Relaxed structures: amorphous SiO2/HfO2 with an oxide layer of 50% Mg and 50% Ta

Each slab has the added oxide between SiO2 below and HfO2 above. Learned potentials melted, quenched and relaxed it. DFT then relaxed only its middle, for up to 12 steps.

A slab (Hf24Mg4O110Si24Ta4), relaxed in r2SCAN:
166
Lattice="10.5 0 0 0 10.5 0 0 0 29" pbc="T T F"
O 3.919 6.022 5.348
O 6.755 5.609 5.358
O 9.316 6.219 5.366
O 10.026 8.776 5.365
O 8.464 3.611 5.533
O 1.366 6.71 5.531
O 8.96 0.891 5.747
Si 8.218 5.173 5.932
Si 10.4 7.28 5.933
O 2.693 2.35 6.045
Si 5.292 5.45 6.032
O 5.055 3.831 6.099
O 0.951 0.298 6.213
Si 9.948 10.167 6.215
Si 2.692 6.386 6.383
Si 8.991 2.382 6.452
O 4.995 1.237 6.74
Si 4.161 2.634 6.717
O 0.071 2.704 6.724
Si 1.38 1.749 6.811
O 3.12 7.67 7.277
O 5.401 6.365 7.399
O 5.299 9.043 7.351
O 2.547 5.173 7.476
O 8.339 5.241 7.551
O 10.437 7.407 7.563
O 9.418 9.768 7.713
O 8.08 2.36 7.806
Si 5.199 0.071 7.866
Si 4.609 7.704 7.934
O 3.86 3.095 8.239
O 1.715 1.569 8.374
O 6.625 0.3 8.573
Si 9.597 8.398 8.563
O 3.906 0.121 8.844
Si 3.162 4.442 8.804
O 8.208 7.57 8.832
Si 8.342 5.941 8.992
Si 7.303 1.704 9.087
Si 2.439 0.512 9.363
O 4.675 7.817 9.501
O 6.278 2.875 9.629
O 4.433 5.01 9.645
O 7.018 5.41 9.723
O 1.749 9.632 9.71
O 1.964 4.065 9.813
O 10.204 8.563 10.015
Si 5.875 4.387 10.133
O 9.543 5.677 10.077
O 8.182 1.195 10.366
O 2.547 1.271 10.897
O 2.479 7.55 10.923
Si 3.99 8.126 10.895
Si 1.061 8.488 10.948
O 10.448 2.149 11.057
O 3.948 9.671 11.38
Ta 1.418 3.308 11.508
Si 9.927 5.98 11.64
Si 9.063 1.575 11.661
O 5.785 4.449 11.756
O 5.141 7.593 11.911
O 0.239 7.323 11.96
Si 2.698 10.484 11.975
O 0.383 4.734 12.101
O 3.231 3.874 12.201
O 1.334 9.627 12.164
O 8.3 2.753 12.5
O 8.612 5.853 12.629
Si 4.577 4.508 12.81
O 9.331 0.461 12.889
O 1.481 2.454 13.204
O 6.8 9.087 13.448
O 3.143 0.409 13.456
O 4.373 5.927 13.562
Mg 3.287 2.308 13.827
Ta 5.416 7.537 13.751
O 4.907 3.428 13.986
Si 8.275 2.713 14.126
Mg 0.394 1.239 14.162
Si 8.142 5.659 14.161
Ta 8.091 9.961 14.353
O 6.921 6.645 14.523
O 7.525 1.353 14.641
O 7.583 4.147 14.571
O 9.665 8.754 14.603
O 9.745 2.74 14.797
O 4.393 8.617 14.837
O 9.411 5.943 15.157
Hf 3.31 10.302 15.449
O 4.443 1.385 15.521
O 1.678 1.113 15.642
Mg 0.048 4.302 15.645
O 1.381 5.87 15.601
Ta 0.295 7.529 15.554
O 1.699 8.746 15.791
Hf 5.018 3.255 15.994
O 4.695 5.285 16.108
O 7.653 9.478 16.088
O 3.044 3.36 16.588
Hf 2.971 5.431 16.871
O 10.489 7.559 17.404
O 0.41 3.471 17.453
O 3.017 10.456 17.524
Hf 1.74 1.835 17.581
O 5.98 3.588 17.72
O 3.019 7.32 17.677
O 5.643 10.479 17.706
O 0.466 0.128 17.849
O 5.96 7.194 17.801
Hf 6.837 8.983 17.88
Mg 6.756 5.39 18.052
Hf 1.798 8.912 18.107
O 8.63 5.394 18.641
O 3.463 5.146 18.822
O 3.313 2.043 18.911
O 8.665 1.982 18.934
O 8.542 9.03 18.958
Hf 4.432 0.215 19.22
Hf 9.821 3.616 19.166
Hf 4.448 7.162 19.236
Hf 9.628 0.314 19.286
Hf 4.702 3.535 19.317
Hf 9.745 7.005 19.293
O 3.253 8.944 19.535
O 0.61 1.962 19.686
O 0.442 5.464 19.726
O 0.533 8.705 19.723
O 5.77 8.872 19.744
O 5.68 1.807 19.833
O 5.77 5.401 19.782
O 4.591 0.131 21.376
O 9.841 0.136 21.373
O 4.595 3.632 21.376
O 9.845 3.637 21.375
O 4.597 7.137 21.379
O 9.848 7.129 21.377
O 1.866 0.131 21.569
O 7.116 0.132 21.573
O 1.87 3.632 21.571
O 7.12 3.633 21.57
O 1.875 7.131 21.57
O 7.122 7.13 21.572
Hf 0.752 1.882 21.857
Hf 6.002 1.882 21.86
Hf 0.754 5.382 21.86
Hf 6.006 5.381 21.86
Hf 0.755 8.88 21.856
Hf 6.003 8.88 21.861
Hf 3.337 0.13 22.958
Hf 8.587 0.132 22.958
Hf 3.337 3.629 22.96
Hf 8.589 3.632 22.959
Hf 3.341 7.13 22.961
Hf 8.591 7.13 22.96
O 4.629 1.881 23.328
O 9.879 1.884 23.326
O 4.632 5.379 23.329
O 9.883 5.381 23.332
O 4.632 8.882 23.334
O 9.881 8.884 23.324
O 2.188 1.879 23.386
O 7.439 1.883 23.387
O 2.191 5.382 23.39
O 7.442 5.381 23.389
O 2.19 8.879 23.385
O 7.441 8.88 23.387

A slab (Hf24Mg4O110Si24Ta4), relaxed in r2SCAN:
166
Lattice="10.5 0 0 0 10.5 0 0 0 29" pbc="T T F"
O 10.09 9.16 5.19
O 9.346 1.275 5.274
O 10.116 6.56 5.26
O 9.196 4.045 5.406
O 2.081 8.043 5.5
Si 0.441 7.893 5.771
O 7.469 5.895 5.94
Si 9.2 10.285 5.966
Si 9.087 5.543 6.051
O 4.703 9.292 6.09
O 7.614 9.796 6.062
Si 9.341 2.633 6.195
O 4.55 5.86 6.247
O 5.853 1.203 6.256
Si 3.198 8.731 6.572
Si 6.062 10.117 6.601
O 5.995 3.833 6.717
Si 6.083 5.442 6.713
O 0.166 2.857 7.097
Si 6.465 2.39 7.199
O 8.076 2.392 7.175
O 2.293 9.936 7.166
Si 3.392 6.002 7.448
O 0.282 7.858 7.413
O 10.027 10.475 7.371
O 1.754 5.787 7.514
O 9.614 5.577 7.628
O 3.493 7.612 7.724
Si 1.002 10.329 8.066
O 6.267 6.156 8.156
Si 0.398 6.431 8.223
O 6.15 9.936 8.218
O 3.85 4.76 8.418
O 1.461 1.271 8.647
Si 0.568 2.601 8.639
O 6.029 2.026 8.717
O 1.46 3.813 9.217
Si 6.334 0.55 9.402
O 1.113 9.535 9.541
O 9.818 2.384 9.616
Si 2.994 4.15 9.644
Si 6.575 6.601 9.646
O 8.058 7.226 9.582
O 0.174 6.725 9.786
O 7.804 0.74 10.021
O 5.46 7.702 10.022
O 3.719 2.847 10.234
Si 9.286 7.051 10.619
O 5.48 10.358 10.639
Si 8.787 1.834 10.713
O 6.57 5.353 10.695
O 2.945 5.299 10.797
Si 1.957 9.85 10.908
Si 4.919 8.839 11
O 3.31 8.933 10.98
O 2.323 0.889 11.155
O 7.994 3.155 11.207
O 9.021 5.702 11.507
O 9.247 8.424 11.455
Si 3.201 2.156 11.635
Si 7.737 4.697 11.635
O 9.427 0.997 11.952
O 2.19 3.294 12.311
Si 2.557 4.878 12.314
O 1.125 9.501 12.278
O 5.489 8.411 12.475
O 4.374 1.838 12.612
O 1.257 5.759 12.726
Hf 9.754 9.747 12.824
Mg 5.688 0.728 13.247
O 7.346 4.643 13.193
O 3.829 5.174 13.283
O 10.052 7.757 13.814
Si 0.906 6.784 13.9
O 2.137 7.764 14.097
O 7.052 9.921 14.128
O 6.904 1.918 14.215
O 4.42 9.891 14.241
O 7.416 7.262 14.448
Ta 5.867 8.345 14.364
O 1.77 0.655 14.48
Ta 2.637 9.546 14.594
O 9.536 0.042 14.825
Si 4.178 5.411 14.85
Hf 7.165 3.729 14.923
O 4.646 6.97 14.946
O 0.346 5.976 15.174
Ta 9.057 6.782 15.286
Mg 0.299 1.55 15.418
O 5.446 4.576 15.453
Hf 7.816 0.736 15.557
O 2.864 4.876 15.661
O 9.034 2.466 15.755
O 8.557 5.022 15.838
O 5.852 8.94 16.3
O 2.566 9.127 16.384
O 9.123 7.921 16.703
O 6.7 2.678 16.762
O 0.925 2.787 16.854
Hf 9.48 3.647 17.395
Hf 2.318 4.135 17.381
O 7.629 10.488 17.572
O 4.264 0.126 17.92
O 0.515 5.056 17.901
O 4.163 5.324 17.895
Hf 5.772 3.9 18.016
Ta 5.865 9.401 18.092
O 0.531 10.019 18.098
O 3.661 2.848 18.246
O 7.618 4.832 18.169
Hf 9.191 9.247 18.348
Hf 2.495 9.401 18.326
O 9.345 2.34 18.823
O 7.138 8.103 18.767
O 4.435 8.246 18.753
O 2.048 7.595 19.105
O 9.543 7.559 19.351
Hf 4.313 1.387 19.496
O 5.994 2.573 19.459
Hf 0.563 6.239 19.533
Hf 7.746 6.295 19.523
Hf 3.938 6.43 19.474
Mg 0.297 1.051 19.551
Mg 7.691 1.394 19.607
O 2.438 0.296 19.866
O 5.806 5.527 19.923
O 5.901 10.494 19.87
O 2.345 5.162 19.952
O 9.181 10.401 19.987
O 9.371 5.159 20.059
O 0.593 1.198 21.622
O 4.105 1.193 21.626
O 7.605 1.198 21.624
O 0.588 6.446 21.619
O 4.104 6.443 21.621
O 7.592 6.448 21.622
O 0.594 3.922 21.813
O 4.096 3.917 21.81
O 7.594 3.921 21.815
O 0.599 9.173 21.808
O 4.101 9.17 21.814
O 7.6 9.171 21.819
Hf 2.345 5.036 22.1
Hf 5.845 5.04 22.105
Hf 9.343 5.041 22.103
Hf 2.35 10.289 22.105
Hf 5.852 10.288 22.108
Hf 9.349 10.293 22.106
Hf 0.594 2.456 23.204
Hf 4.097 2.455 23.205
Hf 7.597 2.455 23.205
Hf 0.596 7.706 23.199
Hf 4.099 7.702 23.203
Hf 7.598 7.703 23.206
O 2.347 1.164 23.573
O 5.853 1.165 23.577
O 9.35 1.165 23.579
O 2.346 3.605 23.63
O 5.843 3.606 23.634
O 9.344 3.607 23.632
O 2.346 6.413 23.565
O 5.847 6.413 23.578
O 9.343 6.414 23.575
O 2.347 8.853 23.631
O 5.847 8.855 23.636
O 9.352 8.856 23.632

A slab (Hf24Mg4O110Si24Ta4), relaxed in r2SCAN:
166
Lattice="10.5 0 0 0 10.5 0 0 0 29" pbc="T T F"
O 8.869 8.301 5.446
O 10.175 5.834 5.567
O 0.759 0.532 5.704
O 0.396 3.266 5.749
O 6.502 7.397 5.693
O 6.655 10.052 5.696
O 6.299 2.237 5.833
O 8.28 4 5.848
O 0.887 8.255 6.008
Si 10.03 7.358 6.134
Si 7.415 8.677 6.091
Si 9.808 4.388 6.242
O 5.803 4.938 6.245
Si 6.811 3.659 6.439
Si 0.844 1.93 6.554
Si 6.358 0.833 6.677
Si 0.954 9.727 6.689
Si 6.037 6.415 6.889
O 2.39 1.992 7.117
O 4.859 0.7 7.394
O 2.43 9.941 7.357
O 4.779 7.23 7.531
O 7.738 0.859 7.576
O 9.678 7.114 7.697
O 7.6 8.695 7.733
O 10.159 9.803 7.711
Si 3.263 0.778 7.828
O 10.222 1.77 7.754
O 9.866 4.404 7.857
O 6.827 3.411 8.036
O 7.197 6.24 8.047
Si 9.21 0.554 8.223
Si 8.287 7.394 8.466
O 2.878 5.903 8.598
O 4.265 3.652 8.855
Si 3.914 7.117 8.874
O 1.555 3.811 9.118
Si 0.052 4.372 9.288
O 3.271 0.701 9.421
Si 5.803 3.498 9.383
Si 2.982 4.49 9.383
O 3.505 8.442 9.735
O 9.077 0.473 9.823
O 0.015 5.788 10.1
O 4.981 6.663 10.059
O 8.628 7.616 10.061
O 9.714 3.358 10.192
O 6.617 4.63 10.169
O 1.046 10.447 10.696
O 5.274 2.588 10.759
Si 2.593 0.413 10.857
Si 4.719 8.071 10.897
O 3.271 4.433 10.987
O 5.973 9.004 11.047
Si 10.032 0.304 11.13
Si 9.54 6.612 11.099
O 2.672 1.903 11.48
Si 3.852 3.002 11.548
Si 7.151 4.66 11.679
O 8.304 5.774 11.731
Si 9.55 3.105 11.765
Mg 7.637 8.761 11.837
O 7.911 3.189 11.945
O 3.343 9.915 11.905
O 10.065 1.628 12.055
O 9.294 9.741 12.06
O 10.229 7.362 12.312
O 4.251 7.54 12.399
O 10.342 4.138 12.706
O 6.115 4.724 12.864
O 3.994 3.221 13.122
Mg 6.911 2.598 13.613
O 1.444 8.811 13.62
Ta 3.255 8.839 13.569
Mg 4.872 5.992 13.714
O 8.022 8.239 13.732
Ta 9.949 8.772 13.825
O 7.611 0.75 14.27
O 8.588 3.05 14.466
O 10.186 0.068 14.615
Ta 10.152 4.323 14.63
Si 4.187 2.872 14.675
O 3.582 7.27 14.742
O 4.022 10.12 14.716
O 5.495 1.995 14.833
O 1.433 4.665 15.128
O 9.066 5.682 15.125
O 6.222 6.196 15.234
Mg 6.007 0.116 15.26
O 4.484 4.37 15.285
Ta 9.02 1.363 15.355
O 2.88 2.199 15.365
O 9.798 8.107 15.526
Hf 7.881 7.354 15.695
O 10.426 2.866 15.961
O 6.52 8.925 16.243
Si 5.614 5.096 16.275
O 2.165 9.089 16.439
Hf 2.879 0.387 16.488
Hf 2.957 7.309 16.654
Hf 1.846 3.533 16.832
O 6.747 4.204 16.948
O 8.148 1.047 16.962
O 1.691 5.946 17.314
O 4.6 5.858 17.293
O 1.383 1.385 17.377
O 4.632 0.373 17.46
O 7.939 6.614 17.612
O 3.59 2.97 17.884
O 4.056 8.135 18.157
Hf 5.91 9.23 18.163
O 7.96 9.394 18.552
O 1.016 3.76 18.657
Hf 7.7 4.186 18.729
O 9.129 2.723 18.865
O 10.398 7.655 18.943
Hf 8.018 1.013 19.041
Hf 4.523 1.75 19.113
O 6.503 2.588 19.103
Hf 0.844 5.938 19.143
Hf 0.757 1.796 19.249
Hf 4.678 6.491 19.274
Hf 8.45 7.554 19.263
O 6.214 7.797 19.488
O 6.053 0.21 19.626
O 9.851 0.401 19.712
O 2.698 0.875 19.651
O 6.228 5.237 19.703
O 9.384 5.386 19.659
O 2.805 5.746 19.759
O 0.968 1.531 21.335
O 4.472 1.526 21.334
O 7.976 1.53 21.338
O 0.972 6.782 21.347
O 4.474 6.777 21.343
O 7.979 6.779 21.342
O 4.471 4.25 21.532
O 0.975 4.254 21.542
O 7.977 4.253 21.537
O 0.976 9.501 21.535
O 4.477 9.499 21.529
O 7.98 9.502 21.532
Hf 2.726 0.116 21.814
Hf 6.228 0.117 21.818
Hf 9.727 0.121 21.82
Hf 2.724 5.368 21.83
Hf 6.224 5.367 21.823
Hf 9.726 5.37 21.831
Hf 0.973 2.779 22.925
Hf 4.472 2.779 22.92
Hf 7.974 2.781 22.924
Hf 0.977 8.035 22.93
Hf 4.478 8.033 22.924
Hf 7.979 8.033 22.925
O 2.722 1.486 23.285
O 6.223 1.486 23.291
O 9.724 1.488 23.295
O 6.221 3.928 23.347
O 2.726 6.74 23.301
O 6.229 6.737 23.295
O 9.726 6.74 23.305
O 2.729 9.182 23.348
O 6.227 9.179 23.346
O 2.726 3.927 23.357
O 9.723 3.93 23.357
O 9.727 9.184 23.352

A slab (Hf24Mg4O110Si24Ta4), relaxed in r2SCAN:
166
Lattice="10.5 0 0 0 10.5 0 0 0 29" pbc="T T F"
O 4.819 0.511 5.319
O 2.461 5.691 5.483
O 5.513 8.206 5.471
O 2.208 0.648 5.647
O 7.657 6.452 5.624
O 1.726 8.403 5.586
O 7.354 10.024 5.587
O 10.147 10.12 5.559
O 3.628 3.132 5.673
O 5.112 5.533 5.66
O 10.402 6.494 5.853
Si 5.764 9.775 5.915
Si 3.611 1.467 5.996
Si 3.704 4.766 6.086
Si 6.106 6.777 6.063
Si 1.471 6.856 6.121
Si 1.202 9.896 6.066
Si 8.765 9.824 6.404
Si 8.962 6.721 6.595
O 8.879 8.307 7
O 5.441 9.821 7.522
O 8.666 0.412 7.594
O 3.866 1.414 7.596
O 8.414 3.063 7.741
O 3.632 4.993 7.706
O 1.766 6.825 7.73
O 6.324 6.992 7.668
O 1.096 9.805 7.67
O 8.94 5.704 7.875
Si 5.03 0.634 8.413
Si 7.987 1.631 8.39
O 6.371 1.542 8.463
Si 3.048 6.274 8.551
Si 8.961 4.293 8.671
O 4.09 7.516 8.749
O 0.968 1.465 8.962
O 0.04 3.918 9.032
Si 5.596 7.097 9.05
Si 1.159 10.375 9.177
O 8.943 1.814 9.766
Si 10.491 2.43 9.799
O 6.274 8.272 9.847
O 4.95 0.067 9.879
O 5.699 5.694 9.857
O 2.556 10.074 9.941
O 8.11 4.641 10.05
O 2.619 5.971 10.119
O 0.074 9.835 10.254
O 8.668 8.35 10.693
Si 6.865 5.264 10.908
O 0.541 7.33 10.89
Si 7.166 8.217 11.16
Si 5.584 0.193 11.349
O 0.594 2.46 11.311
Si 2.009 6.852 11.347
Si 10.131 8.628 11.264
O 6.28 1.625 11.375
Si 2.853 9.83 11.53
O 2.854 8.213 11.748
O 7.106 6.682 11.771
O 6.622 9.557 11.896
O 6.313 4.196 11.957
O 4.201 10.473 12.175
O 1.687 0.123 12.348
Si 1.046 1.606 12.608
Si 6.535 2.701 12.578
O 1.89 6.011 12.754
O 10.043 8.754 12.879
O 8.118 2.62 12.952
O 10.212 1.152 13.423
O 1.948 2.409 13.646
O 5.623 2.331 13.782
Mg 8.893 7.494 14.036
Si 8.984 1.978 14.139
O 7.015 8.417 14.332
O 7.671 5.923 14.471
Ta 1.762 6.126 14.646
Mg 0.189 9.85 14.554
O 3.743 9.829 14.746
Mg 4.839 0.982 14.798
Mg 5.851 6.91 14.795
O 10.338 6.158 14.905
O 3.648 6.774 14.874
O 8.373 0.758 14.97
O 9.484 3.26 15.021
O 1.519 8.063 15.344
O 1.949 4.453 15.412
Ta 2.029 2.492 15.626
O 9.387 8.635 15.633
Ta 8.542 4.841 15.68
Hf 7.539 9.644 15.714
O 1.05 0.796 15.824
O 3.749 2.189 15.786
Ta 3.403 8.539 15.899
O 5.961 0.305 16.258
O 6.95 4.239 16.345
O 5.252 7.983 16.456
Hf 10.444 7.52 17.109
O 9.097 5.884 17.179
O 2.711 9.413 17.444
O 1.642 6.471 17.476
O 9.817 2.096 17.686
O 1.949 2.469 17.651
O 7.499 9.334 17.805
O 10.387 9.421 17.889
Hf 0.668 0.782 17.974
O 7.257 2.376 17.997
Hf 6.133 0.71 18.214
Hf 5.97 3.988 18.185
O 6.624 5.985 18.21
Hf 5.92 7.854 18.416
O 4.015 4.529 18.575
O 4.83 2.147 18.693
O 5.025 9.709 19.025
O 4.139 7.348 19.08
O 9.629 7.455 19.069
Hf 2.612 5.978 19.165
Hf 3.023 2.71 19.308
Hf 8.767 2.397 19.363
Hf 8.42 5.836 19.368
Hf 3.12 9.253 19.419
Hf 8.851 9.405 19.448
O 9.517 4.246 19.45
O 2.191 0.688 19.633
O 9.927 0.637 19.721
O 7.365 0.561 19.852
O 6.991 4.14 19.891
O 1.856 4.234 19.914
O 1.827 7.765 19.917
O 7.259 7.813 19.943
O 3.132 2.437 21.516
O 8.385 2.437 21.534
O 3.127 5.935 21.515
O 8.38 5.94 21.533
O 3.133 9.45 21.517
O 8.389 9.447 21.534
O 0.602 2.437 21.72
O 5.859 2.439 21.726
O 0.6 5.936 21.717
O 5.854 5.941 21.72
O 0.605 9.439 21.722
O 5.86 9.442 21.725
Hf 1.72 0.689 22.002
Hf 6.974 0.69 22.019
Hf 1.716 4.187 22
Hf 6.97 4.189 22.016
Hf 1.714 7.688 21.998
Hf 6.969 7.69 22.017
Hf 4.379 2.438 23.107
Hf 9.636 2.434 23.117
Hf 4.378 5.938 23.104
Hf 9.634 5.935 23.116
Hf 4.382 9.442 23.105
Hf 9.639 9.437 23.117
O 0.286 0.686 23.537
O 3.088 0.694 23.477
O 5.529 0.689 23.539
O 8.343 0.689 23.495
O 0.281 4.186 23.534
O 3.085 4.19 23.473
O 5.525 4.192 23.534
O 8.338 4.188 23.49
O 0.282 7.683 23.532
O 3.086 7.691 23.467
O 5.524 7.689 23.535
O 8.339 7.689 23.49

A slab (Hf24Mg4O110Si24Ta4), relaxed in r2SCAN:
166
Lattice="10.5 0 0 0 10.5 0 0 0 29" pbc="T T F"
O 3.032 5.545 5.446
O 3.666 2.724 5.523
O 1.016 7.548 5.48
O 8.821 7.913 5.747
O 10.329 9.98 5.671
O 4.324 0.111 5.907
O 6.169 8.656 5.871
O 1.853 0.997 6.054
O 6.963 6.157 6.111
Si 2.386 6.914 6.128
O 3.54 8.05 6.108
Si 10.304 8.427 6.149
O 9.912 2.078 6.167
Si 3.625 4.202 6.212
Si 3.38 1.358 6.374
Si 7.364 7.682 6.414
Si 0.332 0.782 6.489
Si 4.714 9.126 6.452
O 7.902 3.769 6.599
O 5.187 4.408 6.58
O 10.488 4.592 6.891
Si 9.413 3.357 7.035
Si 6.7 4.818 6.957
O 2.556 3.998 7.436
O 1.871 6.428 7.612
Si 1.29 4.928 7.847
O 10.494 8.426 7.779
O 3.558 1.579 7.981
O 7.48 7.823 8.014
O 0.295 0.471 8.093
O 4.841 9.188 8.053
O 9.469 2.91 8.595
O 6.757 5.049 8.568
Si 10.331 9.633 8.869
O 4.723 3.605 9.195
O 8.772 9.714 9.293
Si 4.196 2.088 9.362
O 0.8 4.581 9.367
O 4.43 6.249 9.373
Mg 5.171 8.077 9.43
Si 8.217 8.195 9.398
Si 5.417 4.984 9.543
Si 10.155 3.556 9.912
O 9.391 7.255 10.015
O 5.398 1.233 10.13
O 0.705 9.175 10.137
O 6.938 8.231 10.391
O 3.252 1.991 10.729
O 8.931 4.217 10.806
Si 0.213 7.79 10.905
O 0.362 2.526 10.976
Mg 3.293 6.685 11
O 1.431 6.812 11.097
O 5.651 4.929 11.164
O 4.807 7.829 11.507
Si 4.579 1.43 11.578
Si 6.356 7.98 11.896
O 10.02 8.303 12.299
O 4.37 10.481 12.313
Si 8.739 3.942 12.38
Si 0.099 1.936 12.467
O 7.031 6.638 12.508
O 0.353 0.375 12.582
Si 6.141 5.284 12.649
O 5.169 2.419 12.66
O 9.024 2.371 12.767
O 6.96 9.107 12.863
O 7.261 4.127 13.039
O 9.844 4.844 13.162
O 0.906 2.769 13.698
O 5.091 5.576 13.83
Ta 0.005 9.392 13.78
Si 4.601 10.215 13.886
Mg 6.442 2.399 14.027
O 1.595 8.348 14.021
Si 0.431 4.258 14.245
O 4.719 8.65 14.241
O 6.117 0.371 14.415
Si 7.232 9.628 14.376
O 8.766 10.043 14.432
O 1.6 5.288 14.528
O 3.481 0.477 14.725
O 0.786 0.042 15.132
Hf 5.37 7.048 15.249
O 9.931 7.561 15.193
O 7.353 6.031 15.327
Hf 1.659 7.064 15.482
O 9.958 4.301 15.612
O 6.897 8.647 15.648
Ta 2.084 1.221 15.813
O 6.842 3.055 15.834
Ta 9.032 6.078 15.947
O 3.534 7.067 16.029
O 3.213 2.772 16.204
O 0.588 2.148 16.605
O 1.517 8.523 17.079
O 0.451 6.26 17.226
O 5.686 7.113 17.346
O 2.514 0.312 17.394
O 8.554 7.245 17.517
Ta 6.846 3.488 17.558
O 5.212 4.651 17.594
O 8.498 4.76 17.553
Mg 3.413 8.606 17.622
O 5.129 9.686 17.721
O 8.733 9.791 17.7
Hf 10.286 3.453 17.777
Hf 6.888 8.686 17.821
Hf 10.296 8.375 17.912
Hf 3.63 3.388 17.995
O 1.714 4.159 18.03
O 5.561 2.192 18.225
O 8.298 2.307 18.19
O 3.289 7.046 18.888
Hf 1.592 5.887 19.11
Hf 5.136 6.117 19.097
Hf 4.958 0.516 19.179
Hf 1.722 0.692 19.218
Hf 8.86 0.652 19.159
O 0.074 1.887 19.176
Hf 8.552 6.014 19.266
O 3.307 1.926 19.363
O 10.387 7.19 19.512
O 6.91 7.353 19.487
O 0.045 9.849 19.52
O 6.924 10.23 19.544
O 10.235 4.635 19.613
O 6.911 4.673 19.583
O 3.53 4.707 19.671
O 3.316 9.836 19.678
O 8.661 0.549 21.295
O 1.651 0.553 21.291
O 5.158 0.555 21.286
O 1.647 5.8 21.291
O 5.156 5.8 21.288
O 8.653 5.799 21.291
O 1.651 3.276 21.48
O 5.154 3.279 21.48
O 8.652 3.271 21.48
O 1.655 8.528 21.483
O 5.159 8.53 21.471
O 8.661 8.525 21.483
Hf 3.402 4.396 21.773
Hf 6.905 4.396 21.774
Hf 10.4 4.395 21.773
Hf 3.408 9.647 21.769
Hf 6.912 9.648 21.769
Hf 10.408 9.648 21.78
Hf 1.653 1.811 22.872
Hf 5.155 1.813 22.87
Hf 8.654 1.811 22.876
Hf 1.652 7.062 22.872
Hf 5.155 7.065 22.864
Hf 8.654 7.06 22.873
O 3.41 0.523 23.237
O 6.906 0.524 23.239
O 3.403 5.775 23.237
O 6.905 5.774 23.243
O 10.402 5.771 23.243
O 10.409 0.522 23.252
O 3.403 2.964 23.3
O 6.903 2.965 23.304
O 10.402 2.963 23.301
O 3.409 8.214 23.294
O 6.903 8.215 23.295
O 10.405 8.213 23.308
